Relaxed structures from a DFT study of the midpoint of the slip by 1/3[1-100] on (0001) in a random hcp Ru0.667W0.333 alloy

They can include metastable forms and reference structures, such as a clean host or a free molecule. Learned potentials proposed many of the starting structures, and made any amorphous part.

The alloy (Ru48W24), relaxed in r2SCAN with the slip held at 50% of its length:
72
Lattice="8.233 -4.7533 0 0 9.5067 0 -0.6861 -0.3961 13.2425" pbc="T T T"
Ru 4.881 -1.953 1.225
W 3.349 0.423 1.235
W 6.084 0.464 1.164
W 0.666 5.007 1.215
Ru 3.422 5.076 1.249
Ru 7.604 -2.034 1.348
Ru 0.703 0.439 1.298
Ru 4.717 2.772 1.294
Ru 7.549 2.828 1.294
Ru 6.239 5.137 1.3
W 2.002 7.487 1.318
Ru 2.066 2.766 1.374
W 4.741 5.96 3.305
W 6.223 -1.191 3.431
W 6.093 3.533 3.356
Ru 3.403 3.559 3.426
Ru 2.077 5.941 3.432
Ru 7.55 -3.599 3.483
Ru 3.453 -1.164 3.457
Ru 2.053 1.187 3.468
Ru 4.795 1.167 3.487
W 7.615 1.213 3.477
Ru 0.703 3.563 3.505
Ru 0.695 8.345 3.451
Ru 7.545 -1.947 5.617
Ru 0.703 0.403 5.633
Ru 3.418 0.412 5.593
Ru 4.821 2.778 5.647
Ru 0.701 5.132 5.614
W 2.108 7.51 5.562
Ru 4.807 -2.005 5.697
Ru 6.149 0.389 5.659
Ru 2.067 2.769 5.65
W 7.535 2.776 5.658
W 3.43 5.076 5.723
W 6.228 5.223 5.709
Ru 3.439 -1.208 7.801
Ru 6.168 -1.182 7.801
Ru 2.073 1.187 7.805
W 4.764 1.199 7.75
W 7.572 1.194 7.831
W 0.691 3.501 7.783
Ru 3.406 3.57 7.847
Ru 7.539 -3.573 7.868
Ru 6.181 3.56 7.851
Ru 2.049 5.933 7.891
Ru 4.792 5.946 7.853
W 0.727 8.409 7.931
W 4.751 -2 9.988
Ru 7.53 -1.998 10.045
Ru 4.836 2.794 10.036
Ru 7.529 2.79 10.037
Ru 0.687 5.094 10.034
Ru 3.417 5.164 9.992
Ru 6.167 5.174 10.003
Ru 2.011 7.506 10.041
Ru 0.682 0.423 10.063
W 3.422 0.385 10.117
W 6.213 0.387 10.062
W 2.082 2.812 10.111
Ru 7.54 -3.614 12.15
Ru 3.497 3.545 12.144
Ru 6.143 3.587 12.136
Ru 3.373 -1.179 12.226
Ru 2.01 1.229 12.228
Ru 4.808 1.273 12.153
Ru 0.691 3.517 12.214
W 2.085 5.94 12.185
Ru 0.661 8.361 12.153
W 6.248 -1.233 12.294
W 7.562 1.313 12.298
W 4.845 5.872 12.313

The alloy (Ru48W24), relaxed in r2SCAN with the slip held at 50% of its length:
72
Lattice="8.233 -4.7533 0 0 9.5067 0 0 -0.7922 13.2602" pbc="T T T"
Ru 8.232 3.13 1.047
Ru 4.081 5.541 1.033
Ru 6.927 -4.009 1.136
Ru 1.364 0.793 1.116
W 4.047 0.783 1.12
Ru 0.018 3.158 1.146
Ru 2.773 3.173 1.095
Ru 5.481 3.201 1.075
Ru 5.496 -1.589 1.15
W 1.375 5.47 1.181
W 2.725 -1.635 1.274
W 6.764 0.889 1.332
W 5.416 5.561 3.248
W 6.823 3.188 3.321
W 6.867 -1.657 3.405
Ru 2.781 5.564 3.45
Ru 4.111 -1.526 3.516
Ru 0.049 0.805 3.494
Ru 2.729 0.801 3.481
Ru 1.44 3.173 3.483
Ru 4.121 3.155 3.489
W 0.052 5.467 3.542
Ru 1.328 7.958 3.459
Ru 5.453 0.779 3.572
W 2.759 7.095 5.541
Ru 1.383 -0.007 5.624
Ru 4.09 0.01 5.642
Ru 0.023 2.421 5.607
Ru 2.752 2.357 5.634
Ru 5.538 2.381 5.615
W 8.195 2.416 5.637
Ru 1.409 4.724 5.601
Ru 5.481 -2.399 5.67
Ru 6.835 -0.008 5.651
W 4.135 4.664 5.672
W 6.911 4.86 5.659
Ru 8.214 -3.978 7.831
Ru 4.118 -1.616 7.792
Ru 6.853 -1.578 7.785
Ru 2.74 0.788 7.787
W 5.444 0.805 7.756
W 1.37 3.098 7.764
Ru 4.103 3.172 7.814
W 0.045 5.579 7.805
Ru 6.862 3.163 7.858
Ru 2.752 5.54 7.874
Ru 5.487 5.542 7.856
W 1.414 8.022 7.949
W 5.484 -2.401 9.938
Ru 8.198 -2.388 10.038
W 6.885 0.034 9.981
Ru 1.386 4.701 9.992
Ru 4.117 4.752 9.984
Ru 6.868 4.755 10.003
Ru 2.716 7.112 10.016
Ru 1.352 0.038 10.075
W 4.098 -0.028 10.099
W 2.747 2.4 10.086
Ru 5.503 2.393 10.059
Ru 8.209 2.409 10.056
W 2.744 5.538 12.11
Ru 8.22 -3.967 12.224
Ru 4.11 -1.584 12.231
Ru 5.509 0.774 12.223
Ru 1.379 3.147 12.199
Ru 4.102 3.146 12.195
Ru 6.812 3.179 12.211
W 0.024 5.617 12.206
Ru 1.396 7.955 12.199
W 6.91 -1.541 12.334
Ru 2.732 0.801 12.253
W 5.523 5.548 12.289

The alloy (Ru48W24), relaxed in r2SCAN with the slip held at 50% of its length:
72
Lattice="8.233 -4.7533 0 0 9.5067 0 0.6861 -0.3961 13.2413" pbc="T T T"
Ru 8.234 -1.6 1.138
W 4.076 0.791 1.128
Ru 2.781 3.171 1.133
Ru 8.217 3.177 1.146
Ru 6.87 5.535 1.146
Ru 5.516 -1.603 1.156
Ru 1.352 0.791 1.168
W 6.879 0.82 1.244
Ru 5.483 3.201 1.165
W 1.363 5.43 1.175
Ru 4.075 5.542 1.157
W 2.667 7.909 1.25
Ru 8.273 -3.149 3.281
Ru 4.163 -0.757 3.288
Ru 2.72 1.589 3.28
Ru 5.492 1.554 3.302
Ru 4.107 3.931 3.289
Ru 1.397 3.952 3.302
W 6.828 3.956 3.307
Ru 2.746 6.327 3.342
W 5.435 6.338 3.288
W 6.857 -0.85 3.431
Ru 1.377 -0.73 3.36
W 8.241 1.599 3.469
W 3.545 -1.95 5.506
W 7.59 -4.294 5.64
Ru 4.755 0.462 5.615
Ru 0.689 2.819 5.607
Ru 6.224 2.767 5.599
Ru 1.989 5.127 5.599
W 4.759 5.053 5.638
Ru 6.173 -2.011 5.74
Ru 7.498 0.35 5.736
Ru 2.064 0.454 5.67
Ru 3.431 2.733 5.668
W 0.794 7.498 5.653
W 6.121 1.21 7.723
W 2.082 3.535 7.697
Ru 4.816 -1.184 7.782
Ru 7.576 -1.208 7.814
Ru 0.664 1.182 7.809
Ru 3.432 1.178 7.799
Ru 4.803 3.563 7.808
Ru 7.537 3.565 7.832
Ru 3.419 5.938 7.839
Ru 6.162 5.92 7.824
W 0.688 5.958 7.85
W 2.101 -1.119 7.868
W 6.15 -2.019 9.933
Ru 7.554 -4.352 9.986
Ru 2.038 0.426 10.037
W 7.564 0.397 9.997
Ru 0.693 2.748 10.016
Ru 6.185 2.79 10.047
Ru 2.082 5.102 9.99
Ru 4.793 5.151 9.958
Ru 3.395 7.518 9.987
Ru 0.661 7.574 10.016
W 4.782 0.389 10.108
W 3.431 2.808 10.053
W 3.461 5.954 12.093
Ru 4.776 -1.193 12.199
W 7.554 -1.188 12.247
Ru 2.062 -1.149 12.165
Ru 0.69 1.177 12.193
Ru 3.401 1.199 12.25
Ru 6.199 1.196 12.198
Ru 4.793 3.547 12.191
Ru 2.078 3.572 12.226
Ru 7.516 3.557 12.231
W 0.735 6.044 12.162
W 6.198 5.895 12.253

The alloy (Ru48W24), relaxed in r2SCAN with the slip held at 50% of its length:
72
Lattice="8.233 -4.7533 0 0 9.5067 0 -0.6861 0.3961 13.2566" pbc="T T T"
Ru 5.498 -1.602 1.116
Ru 1.354 0.793 1.149
W 4.093 0.799 1.079
W 6.867 0.825 1.144
Ru 2.776 3.168 1.136
Ru 5.487 3.198 1.138
Ru 4.064 5.533 1.141
Ru 6.866 5.541 1.125
Ru -0.007 7.945 1.105
Ru 0.019 3.127 1.169
W 1.344 5.434 1.181
W 2.689 7.909 1.221
W 6.815 3.971 3.245
W 5.415 6.363 3.238
Ru 1.358 -0.78 3.338
Ru 4.11 -0.761 3.321
Ru 0.014 1.531 3.343
Ru 2.738 1.581 3.299
Ru 5.492 1.569 3.318
Ru 4.119 3.966 3.316
W 6.921 -0.832 3.386
Ru 1.406 3.965 3.371
Ru 2.759 6.335 3.366
W 0.023 6.359 3.45
Ru 4.101 0.844 5.374
Ru 0.043 3.168 5.438
Ru 5.558 3.189 5.402
W 2.835 -1.609 5.474
Ru 5.451 -1.58 5.546
Ru 1.416 0.82 5.495
Ru 6.776 0.756 5.516
Ru 2.748 3.132 5.47
Ru 1.339 5.524 5.5
W 6.874 -3.82 5.638
W 0.022 7.965 5.625
W 4.117 5.374 5.672
W 4.657 2.055 7.611
W 0.698 4.267 7.723
Ru 3.479 -0.403 7.786
W 7.528 1.968 7.802
Ru 6.237 4.284 7.815
Ru 4.824 6.71 7.832
Ru 2.042 6.789 7.814
Ru 7.52 -2.777 7.903
Ru 6.217 -0.45 7.858
W 0.778 -0.277 7.882
Ru 2.041 2.025 7.882
Ru 3.38 4.344 7.923
W 4.787 -1.225 9.9
W 6.173 1.197 9.935
Ru 7.555 -1.201 10.038
Ru 0.66 1.217 10.03
W 3.407 1.175 10.026
Ru 4.816 3.568 9.997
Ru 7.541 3.577 10.009
Ru 0.718 5.899 9.966
Ru 6.173 5.939 10.002
Ru 3.416 5.975 9.973
Ru 2.023 8.309 9.99
W 2.06 3.609 10.115
W 7.597 2.072 12.146
W 2.071 6.753 12.106
Ru 7.547 -2.775 12.175
Ru 0.694 -0.355 12.162
Ru 3.409 -0.393 12.196
Ru 2.038 1.983 12.229
Ru 4.818 1.996 12.172
Ru 3.438 4.339 12.182
Ru 6.141 4.344 12.206
Ru 0.696 4.361 12.236
W 6.203 -0.402 12.265
W 4.81 6.689 12.261

The alloy (Ru48W24), relaxed in r2SCAN with the slip held at 50% of its length:
72
Lattice="8.233 -4.7533 0 0 9.5067 0 0 0.7922 13.2549" pbc="T T T"
Ru 5.502 -1.602 1.127
Ru 1.359 0.808 1.119
W 4.086 0.797 1.092
Ru 0.004 3.138 1.14
Ru 2.765 3.171 1.112
Ru 5.483 3.184 1.107
Ru 4.075 5.532 1.125
Ru 6.877 5.542 1.117
Ru -0.001 7.93 1.068
W 6.851 0.837 1.179
W 1.336 5.426 1.173
W 2.711 7.91 1.207
W 6.809 3.943 3.226
W 5.426 6.333 3.215
W 6.899 -0.818 3.33
Ru 0.011 1.56 3.343
Ru 2.729 1.586 3.322
Ru 4.101 3.952 3.302
Ru 2.77 6.332 3.327
Ru 1.354 8.751 3.285
Ru 4.126 -0.775 3.357
Ru 5.477 1.58 3.354
Ru 1.387 3.941 3.373
W 0.08 6.388 3.404
Ru 1.392 0.785 5.496
Ru 4.106 0.81 5.459
Ru 6.837 0.783 5.493
Ru 0.022 3.207 5.525
Ru 2.77 3.163 5.507
Ru 5.513 3.193 5.499
Ru 1.417 5.506 5.509
W 2.745 7.899 5.455
Ru 5.501 -1.614 5.57
W 8.161 3.202 5.561
W 4.136 5.462 5.645
W 6.912 5.626 5.595
Ru 4.097 -0.805 7.606
Ru 2.732 1.579 7.603
W 5.416 1.568 7.588
W 0.163 6.302 7.586
Ru 8.194 -3.173 7.705
Ru 6.864 -0.685 7.664
W 1.374 3.789 7.701
Ru 2.791 6.382 7.718
Ru 5.485 6.374 7.73
Ru 6.805 3.892 7.755
Ru 4.102 3.97 7.762
W 1.377 8.852 7.856
W 5.456 -0.86 9.833
W 6.854 1.688 9.831
Ru 2.751 -0.814 10.037
Ru 1.412 1.646 10
Ru 8.193 3.961 10.036
Ru 1.401 6.254 9.979
Ru 4.143 6.314 10.003
Ru 6.873 -3.173 10.056
Ru 8.175 -0.795 10.074
W 4.068 1.574 10.06
W 2.728 4.006 10.094
Ru 5.508 3.977 10.089
Ru 0.012 2.371 12.143
W 2.744 7.149 12.071
W 0.037 7.193 12.097
Ru 1.392 0.047 12.159
Ru 4.123 0.009 12.178
W 6.879 -0.002 12.22
Ru 2.733 2.381 12.217
Ru 5.517 2.361 12.153
Ru 4.101 4.742 12.196
Ru 1.37 4.763 12.216
Ru 6.825 4.753 12.205
W 5.496 -2.399 12.256

The alloy (Ru48W24), relaxed in r2SCAN with the slip held at 50% of its length:
72
Lattice="8.233 -4.7533 0 0 9.5067 0 0.6861 0.3961 13.2502" pbc="T T T"
Ru 5.503 -1.599 1.072
Ru 8.247 -1.611 1.128
Ru 1.372 0.789 1.122
W 4.1 0.783 1.087
W 6.841 0.819 1.104
Ru 5.499 3.184 1.09
Ru 8.216 3.179 1.085
W 1.302 5.448 1.142
Ru 4.065 5.544 1.103
Ru 6.877 5.56 1.113
Ru 2.793 3.175 1.153
W 2.7 7.892 1.157
W 6.814 3.957 3.217
W 5.416 6.34 3.203
Ru 8.264 -3.188 3.306
Ru 4.13 -0.763 3.331
W 6.889 -0.835 3.331
Ru 2.739 1.584 3.281
Ru 5.484 1.578 3.35
Ru 1.387 3.956 3.346
Ru 4.109 3.956 3.286
Ru 2.752 6.329 3.314
Ru 1.365 8.743 3.306
W 8.286 1.612 3.4
W 2.788 7.904 5.403
Ru 8.253 -1.559 5.512
Ru 1.398 0.802 5.514
Ru 4.1 0.816 5.466
Ru 6.83 0.78 5.49
Ru 2.745 3.15 5.503
Ru 5.5 3.162 5.504
W 8.201 3.188 5.534
Ru 1.395 5.53 5.491
W 6.913 5.634 5.538
Ru 5.497 -1.599 5.564
W 4.125 5.46 5.59
Ru 6.858 -0.768 7.65
W 5.453 1.604 7.625
Ru 8.214 -3.201 7.712
Ru 4.145 -0.796 7.691
Ru 2.76 1.592 7.683
W 8.269 1.577 7.701
W 1.381 3.904 7.68
Ru 4.07 3.967 7.692
Ru 6.84 3.961 7.697
Ru 5.484 6.345 7.712
Ru 2.741 6.342 7.774
W 1.42 8.765 7.79
W 5.506 -1.614 9.838
Ru 8.221 -1.626 9.82
Ru 5.437 3.168 9.807
Ru 8.153 3.195 9.802
Ru 4.154 5.532 9.833
Ru 6.884 5.522 9.831
Ru 1.397 0.848 9.895
Ru 1.366 5.502 9.908
Ru 2.765 7.961 9.863
W 4.087 0.807 9.984
W 6.9 0.821 9.986
W 2.691 3.167 10.005
W 3.43 6.706 12.022
W 0.716 6.889 12.039
W 6.196 -2.83 12.234
Ru 4.749 -0.447 12.216
W 7.666 -0.417 12.199
Ru 2.021 -0.333 12.204
Ru 0.694 1.958 12.18
Ru 6.144 2.03 12.157
Ru 4.81 4.313 12.198
Ru 7.501 4.357 12.241
Ru 3.414 2.001 12.284
Ru 2.12 4.383 12.3

The alloy (Ru48W24), relaxed in r2SCAN with the slip held at 50% of its length:
72
Lattice="8.2293 -4.7512 0 0 9.5023 0 -0.6858 -0.3959 13.2647" pbc="T T T"
W 6.126 5.12 1.143
Ru 0.666 0.379 1.243
Ru 3.51 0.411 1.247
W 4.791 -2.004 1.252
Ru 6.214 0.379 1.298
W 4.73 2.712 1.261
Ru 7.485 2.82 1.301
Ru 2.118 2.863 1.251
Ru 0.685 5.175 1.338
Ru 3.356 5.2 1.302
Ru 2.063 7.498 1.275
W 7.611 -2.047 1.36
W 1.991 1.21 3.268
W 3.361 -1.202 3.417
Ru 6.171 -1.171 3.444
Ru 7.497 1.182 3.407
Ru 2.04 5.92 3.448
Ru 4.785 5.927 3.43
Ru 0.671 8.313 3.431
Ru 7.525 -3.556 3.451
Ru 4.822 1.165 3.466
Ru 0.706 3.571 3.514
W 3.46 3.62 3.536
W 6.248 3.579 3.554
W 4.868 -2.014 5.64
Ru 7.585 -1.974 5.646
W 0.645 0.373 5.598
W 3.515 0.448 5.63
W 0.698 5.21 5.58
Ru 2.062 7.564 5.624
Ru 6.161 0.393 5.678
Ru 2.089 2.766 5.653
Ru 4.812 2.817 5.671
Ru 7.54 2.797 5.66
Ru 3.391 5.164 5.692
Ru 6.192 5.161 5.696
Ru 7.547 -3.579 7.818
Ru 6.172 -1.176 7.836
Ru 7.522 1.146 7.828
Ru 4.804 1.202 7.843
W 0.67 3.57 7.791
Ru 3.414 3.554 7.816
Ru 2.081 5.89 7.833
Ru 4.793 5.926 7.846
W 3.442 -1.221 7.931
W 2.034 1.155 7.887
Ru 6.182 3.566 7.858
W 0.626 8.21 7.914
Ru 4.845 -1.97 10
Ru 7.583 -2 10.025
Ru 0.66 0.398 10.013
W 6.132 0.378 9.98
Ru 4.821 2.804 10.012
W 3.454 5.211 10.035
Ru 6.202 5.159 10.008
Ru 2.038 7.56 10.049
Ru 3.432 0.421 10.055
Ru 7.534 2.743 10.067
W 0.688 5.167 10.137
W 2.116 2.761 10.204
W 3.451 -1.223 12.123
Ru 6.171 3.561 12.136
Ru 4.829 5.913 12.129
Ru 7.498 -3.557 12.155
W 4.834 1.282 12.23
Ru 0.636 3.555 12.204
Ru 0.685 8.256 12.174
W 6.26 -1.227 12.294
Ru 7.45 1.164 12.289
Ru 3.445 3.619 12.277
Ru 2.122 5.964 12.263
W 1.893 1.094 12.382

The alloy (Ru48W24), relaxed in r2SCAN with the slip held at 50% of its length:
72
Lattice="8.2293 -4.7512 0 0 9.5023 0 0 -0.7919 13.2601" pbc="T T T"
Ru 1.353 0.725 1.047
W 6.877 -3.959 1.125
Ru 2.68 -1.582 1.129
Ru 4.148 0.744 1.085
Ru 6.869 0.757 1.089
Ru 8.226 3.161 1.139
Ru 1.348 5.531 1.093
Ru 4.061 5.544 1.062
Ru 2.734 3.178 1.164
W 5.41 3.211 1.235
W 5.507 -1.528 1.29
W 0.146 3.221 1.31
W 2.687 0.801 3.227
W 4.021 -1.712 3.443
Ru 8.215 0.822 3.42
Ru 5.504 0.854 3.413
Ru 2.704 5.541 3.377
Ru 5.49 5.522 3.365
Ru 8.219 -3.897 3.463
Ru 6.889 -1.548 3.511
W 6.954 3.143 3.525
Ru 1.37 7.953 3.531
Ru 1.392 3.111 3.605
W 4.062 3.217 3.601
W 4.211 0.061 5.541
W 1.4 4.801 5.546
W 5.549 -2.391 5.609
W 1.311 -0.011 5.553
Ru 6.848 0.009 5.613
Ru 5.506 2.421 5.648
Ru 2.743 7.164 5.639
Ru 2.786 2.34 5.691
Ru 0.029 2.362 5.681
Ru 8.221 2.394 5.654
Ru 4.079 4.792 5.668
Ru 6.874 4.761 5.661
Ru 8.221 -4.005 7.844
Ru 6.842 -1.576 7.84
Ru 5.474 0.8 7.81
Ru 8.214 0.752 7.802
W 1.329 3.171 7.8
Ru 4.121 3.176 7.808
Ru 6.861 3.178 7.822
Ru 2.775 5.494 7.818
Ru 5.489 5.531 7.835
W 4.144 -1.608 7.939
W 2.717 0.76 7.888
W 1.327 7.819 7.898
W 6.824 -0.007 9.914
Ru 5.522 -2.38 10.026
Ru 1.358 -0.001 10.025
Ru 4.135 0.01 10.024
Ru 0.029 2.351 10.007
Ru 5.514 2.392 10.002
W 4.157 4.806 9.995
W 2.782 2.387 10.086
Ru 8.208 2.366 10.06
Ru 6.871 4.742 10.054
W 1.371 4.787 10.088
Ru 2.735 7.178 10.059
Ru 8.195 -3.945 12.175
W 4.08 -1.647 12.206
W 5.532 0.84 12.225
Ru 1.338 3.174 12.241
Ru 6.862 3.156 12.222
Ru 2.742 5.549 12.245
Ru 5.462 5.517 12.231
Ru 1.368 7.892 12.205
W 6.903 -1.659 12.27
W 2.669 0.822 12.31
Ru 8.214 0.803 12.266
Ru 4.137 3.149 12.254

The alloy (Ru48W24), relaxed in r2SCAN with the slip held at 50% of its length:
72
Lattice="8.2293 -4.7512 0 0 9.5023 0 0.6858 -0.3959 13.2711" pbc="T T T"
Ru 2.765 -1.59 1.107
Ru 1.352 0.753 1.137
W 5.449 3.146 1.134
Ru 2.765 3.187 1.137
Ru 8.209 3.169 1.111
W 6.844 5.544 1.146
Ru 4.074 5.565 1.102
W 5.491 -1.519 1.174
Ru 4.142 0.791 1.162
Ru 6.864 0.813 1.178
Ru 1.347 5.521 1.153
W 8.283 -1.628 1.291
W 2.721 1.598 3.222
Ru 2.66 6.353 3.228
Ru 1.344 8.662 3.226
Ru 6.813 -0.737 3.305
Ru 8.202 1.575 3.272
Ru 5.506 1.652 3.296
Ru 5.457 6.312 3.26
Ru 8.235 -3.19 3.407
W 4.033 -0.877 3.405
Ru 1.453 3.935 3.448
W 4.103 4.118 3.366
W 6.977 3.911 3.536
W 6.257 -2.091 5.493
W 1.987 0.371 5.485
W 4.929 0.465 5.522
Ru 3.472 2.778 5.619
W 2.112 5.287 5.573
Ru 0.647 7.533 5.634
Ru 7.541 0.391 5.677
Ru 0.677 2.771 5.719
Ru 6.155 2.816 5.722
Ru 4.792 5.14 5.721
Ru 7.542 -4.33 5.788
Ru 3.443 -1.928 5.752
W 2.04 3.566 7.731
Ru 7.518 -1.168 7.818
W 3.398 1.132 7.773
Ru 6.179 1.2 7.801
Ru 4.79 3.534 7.81
Ru 0.686 5.919 7.811
Ru 3.468 5.861 7.837
W 1.991 8.234 7.832
Ru 6.159 -3.556 7.855
W 4.823 -1.219 7.904
Ru 0.682 1.175 7.859
Ru 7.551 3.562 7.856
W 7.52 0.401 9.895
Ru 7.559 -4.357 10.03
Ru 6.202 -1.966 10.024
Ru 3.4 -1.939 10.022
Ru 2.052 0.409 10.025
Ru 4.806 0.421 10.001
Ru 0.715 2.76 9.997
Ru 6.197 2.787 10.008
W 4.834 5.196 10.008
Ru 0.677 7.502 10.045
W 3.471 2.75 10.075
W 2.072 5.164 10.094
W 4.761 -1.227 12.123
W 7.612 -1.245 12.204
Ru 0.656 1.195 12.177
W 6.222 1.222 12.195
Ru 2.036 3.565 12.217
Ru 4.811 3.552 12.237
Ru 7.56 3.566 12.195
Ru 6.152 5.92 12.208
Ru 2.043 8.293 12.199
W 3.346 1.186 12.329
Ru 0.664 5.943 12.283
Ru 3.411 5.935 12.257

The alloy (Ru48W24), relaxed in r2SCAN with the slip held at 50% of its length:
72
Lattice="8.2293 -4.7512 0 0 9.5023 0 -0.6858 0.3959 13.2483" pbc="T T T"
Ru 2.754 -1.587 1.125
Ru 1.352 0.748 1.143
Ru 4.122 0.801 1.14
Ru 2.762 3.197 1.126
W 6.821 5.541 1.075
Ru 4.097 5.562 1.088
Ru -0.008 7.933 1.146
W 5.493 -1.541 1.224
Ru 6.874 0.796 1.165
W 0.063 3.132 1.204
W 5.443 3.126 1.156
Ru 1.355 5.548 1.153
W 2.691 1.616 3.24
Ru -0.042 6.325 3.273
Ru 2.732 6.326 3.273
Ru 1.372 8.709 3.324
W 4.053 -0.821 3.384
Ru 6.857 -0.769 3.356
Ru -0.03 1.589 3.352
Ru 5.49 1.562 3.375
Ru 1.376 3.964 3.371
W 4.139 4.027 3.43
Ru 5.451 6.315 3.369
W 6.958 3.971 3.477
W 1.422 5.622 5.367
Ru 2.759 -1.509 5.476
W 1.327 0.722 5.511
Ru 6.865 0.821 5.517
Ru 0.011 3.163 5.465
Ru 2.778 3.183 5.536
Ru 5.483 3.25 5.488
Ru 0.024 7.845 5.512
Ru 6.834 -3.938 5.565
W 5.579 -1.659 5.604
W 4.24 0.879 5.621
Ru 4.003 5.574 5.578
W 0.61 4.398 7.676
W 3.399 -0.449 7.838
Ru 6.133 -0.391 7.819
Ru 7.555 1.901 7.842
W 2.027 1.966 7.75
Ru 6.177 4.344 7.847
Ru 2.12 6.685 7.812
Ru 7.602 -2.807 7.862
Ru 4.832 2.058 7.872
Ru 3.434 4.352 7.873
Ru 4.84 6.674 7.874
W 0.557 9.012 7.878
W 6.128 1.171 9.9
Ru 6.196 -3.573 10.012
Ru 4.823 -1.179 10.008
Ru 7.578 -1.2 9.955
Ru 2.035 -1.128 10.002
Ru 0.694 1.194 10.015
Ru 3.431 1.194 9.984
W 2.116 3.549 10.012
Ru 7.526 3.546 10.025
Ru 4.825 3.596 10.018
W 0.703 5.952 10.048
W 3.449 6.007 9.963
W 3.393 -0.439 12.134
Ru 7.521 -2.768 12.15
W 6.234 -0.467 12.182
W 4.839 2.019 12.18
Ru 7.525 1.977 12.232
Ru 3.435 4.34 12.209
Ru 0.667 4.37 12.193
Ru 6.185 4.351 12.182
Ru 2.041 6.736 12.223
Ru 4.78 6.717 12.173
Ru 0.68 9.079 12.183
W 1.975 1.988 12.313

The alloy (Ru48W24), relaxed in r2SCAN with the slip held at 50% of its length:
72
Lattice="8.2293 -4.7512 0 0 9.5023 0 0 0.7919 13.2652" pbc="T T T"
Ru 1.347 0.745 1.119
Ru 4.123 0.796 1.121
W 5.443 3.127 1.114
Ru 2.756 3.202 1.1
W 6.831 5.544 1.058
Ru 1.351 5.553 1.14
Ru 4.088 5.564 1.09
Ru 0.002 7.922 1.107
Ru 2.738 7.903 1.089
W 5.5 -1.543 1.218
Ru 6.88 0.805 1.158
W 0.069 3.142 1.202
W 2.689 1.621 3.167
W 4.027 -0.834 3.325
Ru 6.869 -0.781 3.295
Ru 5.487 1.567 3.331
Ru 8.201 1.589 3.307
Ru 2.729 6.333 3.279
Ru 1.363 8.702 3.346
Ru 8.226 -3.159 3.358
Ru 1.389 3.966 3.371
W 4.119 4.039 3.389
W 6.924 3.957 3.421
Ru 5.481 6.311 3.354
W 1.408 5.598 5.425
W 5.556 -1.6 5.529
W 1.335 0.776 5.504
W 4.192 0.846 5.478
Ru 6.854 0.771 5.503
Ru 0.023 3.177 5.528
Ru 5.486 3.216 5.519
Ru 0.001 7.953 5.542
Ru 2.777 3.168 5.56
Ru 4.07 5.547 5.57
Ru 6.884 5.545 5.561
Ru 2.74 7.96 5.572
Ru 5.46 1.575 7.58
Ru 0.007 6.291 7.576
Ru 8.193 -3.165 7.681
Ru 6.845 -0.749 7.674
W 1.335 3.918 7.703
Ru 4.163 3.951 7.672
Ru 6.865 3.96 7.677
Ru 2.757 6.299 7.73
Ru 5.495 6.368 7.675
W 4.167 -0.82 7.823
W 2.735 1.541 7.845
W 1.263 8.574 7.81
W 6.82 1.672 9.784
Ru 2.723 -0.785 10.022
Ru 1.342 1.622 10.028
Ru 4.15 1.593 10.021
W 2.837 3.913 9.981
Ru 0.005 3.969 10.017
W 1.311 6.313 10.037
W 4.147 6.408 9.995
Ru 6.868 -3.187 10.064
Ru 5.55 -0.828 10.052
Ru 8.21 3.943 10.09
Ru 5.543 4 10.084
W 4.079 -0.057 12.122
W 5.505 2.405 12.14
Ru 5.471 -2.402 12.184
Ru 8.209 -2.36 12.174
Ru 1.382 -0.019 12.189
W 6.91 -0.019 12.159
Ru 8.203 2.361 12.212
Ru 4.118 4.744 12.224
Ru 1.356 4.754 12.194
Ru 6.879 4.751 12.211
Ru 2.735 7.103 12.189
W 2.654 2.391 12.28

The alloy (Ru48W24), relaxed in r2SCAN with the slip held at 50% of its length:
72
Lattice="8.2293 -4.7512 0 0 9.5023 0 0.6858 0.3959 13.2681" pbc="T T T"
W 5.437 3.118 1.042
W 6.837 5.57 1.011
W 5.499 -1.549 1.139
Ru 1.335 0.749 1.144
Ru 4.14 0.771 1.098
Ru 6.86 0.79 1.119
Ru 2.776 3.202 1.142
Ru 8.207 3.198 1.128
Ru 4.095 5.539 1.058
Ru 2.738 7.903 1.085
W 0.063 3.148 1.15
Ru 1.369 5.569 1.18
W 2.705 1.603 3.18
Ru 8.219 -3.147 3.349
W 4.031 -0.846 3.311
Ru 6.862 -0.777 3.298
Ru 5.501 1.579 3.32
Ru 8.193 1.577 3.275
Ru 2.741 6.328 3.266
Ru 5.481 6.315 3.296
Ru 1.36 8.698 3.317
Ru 1.374 3.977 3.361
W 4.123 4.037 3.396
W 6.917 3.967 3.418
W 1.321 0.765 5.437
W 1.392 5.611 5.446
W 5.554 -1.616 5.497
Ru 8.271 -1.576 5.512
W 4.205 0.843 5.477
Ru 6.862 0.794 5.521
Ru 2.771 3.158 5.495
Ru 5.486 3.217 5.52
Ru 8.228 3.189 5.523
Ru 4.067 5.559 5.548
Ru 2.753 7.962 5.51
Ru 6.877 5.549 5.552
Ru 6.834 -0.777 7.647
Ru 8.246 -3.221 7.674
Ru 8.236 1.534 7.668
Ru 5.483 1.598 7.673
W 1.365 3.978 7.738
Ru 4.077 3.963 7.66
Ru 6.857 3.967 7.712
Ru 2.779 6.307 7.711
Ru 5.468 6.339 7.688
W 2.742 1.539 7.789
W 1.309 8.591 7.822
W 4.119 -0.823 7.861
Ru 8.269 -1.67 9.732
Ru 1.361 0.782 9.84
W 6.826 0.764 9.76
Ru 5.452 3.236 9.753
Ru 5.584 -1.595 9.886
Ru 4.195 0.879 9.947
Ru 6.909 5.527 9.889
W 4.172 5.565 9.865
Ru 2.749 7.976 9.942
Ru 8.148 3.113 9.956
W 1.397 5.652 10.022
W 2.672 3.15 10.075
W 4.727 -0.456 12.08
W 7.622 -0.452 12.072
Ru 0.739 2.008 12.11
W 6.259 2.02 12.06
Ru 2.023 -0.407 12.212
Ru 4.77 4.319 12.185
Ru 7.526 4.353 12.242
Ru 3.424 6.694 12.231
Ru 6.132 6.681 12.2
Ru 1.999 4.421 12.331
Ru 0.662 6.732 12.311
W 3.391 1.991 12.383
